Relaxed crystal structures

CsRu2S2 (I4/mmm), relaxed in PBE:
{"group": "I4/mmm", "cell": {"a": 3.966, "c": 14.008}, "sites": [["Cs", "2a", 0, 0, 0], ["Ru", "4d", 0, 0.5, 0.25], ["S", "4e", 0, 0, 0.3368]]}

CsTc2P2 (I4/mmm), relaxed in PBE:
{"group": "I4/mmm", "cell": {"a": 3.871, "c": 15.359}, "sites": [["Cs", "2a", 0, 0, 0], ["Tc", "4d", 0, 0.5, 0.25], ["P", "4e", 0, 0, 0.3436]]}

CsPd2P2 (I4/mmm), relaxed in PBE:
{"group": "I4/mmm", "cell": {"a": 4.249, "c": 13.791}, "sites": [["Cs", "2a", 0, 0, 0], ["Pd", "4d", 0, 0.5, 0.25], ["P", "4e", 0, 0, 0.3302]]}

CsPt2P2 (I4/mmm), relaxed in PBE:
{"group": "I4/mmm", "cell": {"a": 4.296, "c": 13.663}, "sites": [["Cs", "2a", 0, 0, 0], ["Pt", "4d", 0, 0.5, 0.25], ["P", "4e", 0, 0, 0.3292]]}

CsRh2S2 (I4/mmm), relaxed in PBE:
{"group": "I4/mmm", "cell": {"a": 4.132, "c": 13.589}, "sites": [["Cs", "2a", 0, 0, 0], ["Rh", "4d", 0, 0.5, 0.25], ["S", "4e", 0, 0, 0.3341]]}
